Relaxed crystal structures

Th4GeSi (I422), relaxed in r2SCAN:
{"group": "I422", "cell": {"a": 7.408, "c": 6.045}, "sites": [["Th", "8j", 0.1645, 0.6645, 0.25], ["Ge", "2a", 0, 0, 0], ["Si", "2b", 0, 0, 0.5]]}

Ba4HgSi (P21/m), relaxed in r2SCAN:
{"group": "P2_1/m", "cell": {"a": 8.419, "b": 5.465, "c": 10.64, "beta": 91.96}, "sites": [["Ba", "2e", 0.5225, 0.25, 0.6884], ["Ba", "2e", 0.0062, 0.25, 0.8421], ["Ba", "2e", 0.6495, 0.25, 0.0785], ["Ba", "2e", 0.1507, 0.25, 0.4129], ["Si", "2e", 0.2531, 0.25, 0.105], ["Hg", "2e", 0.7359, 0.25, 0.4014]]}

Ba4HgSi (P21/m), relaxed in PBEsol:
{"group": "P2_1/m", "cell": {"a": 8.089, "b": 5.375, "c": 10.469, "beta": 91.8}, "sites": [["Ba", "2e", 0.5261, 0.25, 0.6928], ["Ba", "2e", 0.0107, 0.25, 0.8389], ["Ba", "2e", 0.6551, 0.25, 0.0773], ["Ba", "2e", 0.153, 0.25, 0.414], ["Si", "2e", 0.2509, 0.25, 0.1079], ["Hg", "2e", 0.7298, 0.25, 0.4007]]}

Ba3PdSi (R3), relaxed in r2SCAN:
{"group": "R3", "cell": {"a": 10.245, "c": 18.928}, "sites": [["Ba", "3a", 0, 0, 0], ["Ba", "3a", 0, 0, 0.2024], ["Ba", "3a", 0, 0, 0.7968], ["Ba", "9b", 0.0871, 0.3911, 0.0746], ["Ba", "9b", 0.9266, 0.6097, 0.9231], ["Pd", "9b", 0.3138, 0.2084, 0.1227], ["Si", "9b", 0.6916, 0.7537, 0.8988]]}

Ba4HgSi (I4), relaxed in PBEsol:
{"group": "I4", "cell": {"a": 8.015, "c": 7.532}, "sites": [["Ba", "8c", 0.2105, 0.6859, 0], ["Si", "2a", 0, 0, 0.2015], ["Hg", "2a", 0, 0, 0.8]]}

Sr4HgSi (P21/m), relaxed in r2SCAN:
{"group": "P2_1/m", "cell": {"a": 8.18, "b": 5.139, "c": 10.191, "beta": 92.28}, "sites": [["Sr", "2e", 0.5276, 0.25, 0.6851], ["Sr", "2e", 0.0092, 0.25, 0.8392], ["Sr", "2e", 0.6508, 0.25, 0.0703], ["Sr", "2e", 0.1464, 0.25, 0.4164], ["Si", "2e", 0.2558, 0.25, 0.1096], ["Hg", "2e", 0.7446, 0.25, 0.3957]]}

Ra2Sr2HgSi (P21/m), relaxed in r2SCAN:
{"group": "P2_1/m", "cell": {"a": 8.829, "b": 5.308, "c": 10.377, "beta": 89.6}, "sites": [["Ra", "2e", 0.5173, 0.25, 0.6853], ["Ra", "2e", 0.0192, 0.25, 0.8389], ["Sr", "2e", 0.64, 0.25, 0.0613], ["Sr", "2e", 0.1449, 0.25, 0.4097], ["Si", "2e", 0.2733, 0.25, 0.106], ["Hg", "2e", 0.767, 0.25, 0.3927]]}

Sr4CdSi (P21/m), relaxed in r2SCAN:
{"group": "P2_1/m", "cell": {"a": 8.234, "b": 5.172, "c": 10.285, "beta": 91.58}, "sites": [["Sr", "2e", 0.5312, 0.25, 0.6903], ["Sr", "2e", 0.0132, 0.25, 0.8382], ["Sr", "2e", 0.6504, 0.25, 0.066], ["Sr", "2e", 0.1505, 0.25, 0.4139], ["Si", "2e", 0.2559, 0.25, 0.1085], ["Cd", "2e", 0.7433, 0.25, 0.3927]]}

Sr3CaHgSi (P21/m), relaxed in r2SCAN:
{"group": "P2_1/m", "cell": {"a": 8.163, "b": 5.023, "c": 9.946, "beta": 90.68}, "sites": [["Sr", "2e", 0.5204, 0.25, 0.6927], ["Sr", "2e", 0.0176, 0.25, 0.841], ["Ca", "2e", 0.6429, 0.25, 0.0626], ["Sr", "2e", 0.1512, 0.25, 0.4135], ["Si", "2e", 0.2693, 0.25, 0.1008], ["Hg", "2e", 0.7483, 0.25, 0.3854]]}

Sr4HgSi (Pmc21), relaxed in r2SCAN:
{"group": "Pmc2_1", "cell": {"a": 5.179, "b": 10.11, "c": 8.169}, "sites": [["Sr", "2a", 0, 0.4163, 0.519], ["Sr", "2a", 0, 0.8358, 0.6357], ["Si", "2a", 0, 0.8587, 0.2387], ["Sr", "2b", 0.5, 0.0754, 0.4734], ["Sr", "2b", 0.5, 0.6872, 0.3429], ["Hg", "2b", 0.5, 0.6336, 0.7446]]}

Sr4HgSi (I4mm), relaxed in r2SCAN:
{"group": "I4mm", "cell": {"a": 5.158, "c": 16.715}, "sites": [["Sr", "4b", 0, 0.5, 0], ["Sr", "2a", 0, 0, 0.3017], ["Sr", "2a", 0, 0, 0.6761], ["Si", "2a", 0, 0, 0.1142], ["Hg", "2a", 0, 0, 0.8685]]}

Sr4HgSi (Pmn21), relaxed in r2SCAN:
{"group": "Pmn2_1", "cell": {"a": 5.109, "b": 8.54, "c": 9.869}, "sites": [["Sr", "2a", 0, 0.2602, 0.678], ["Sr", "2a", 0, 0.7856, 0.8372], ["Sr", "2a", 0, 0.3908, 0.0871], ["Sr", "2a", 0, 0.9048, 0.4382], ["Si", "2a", 0, 0.007, 0.1213], ["Hg", "2a", 0, 0.5024, 0.4002]]}
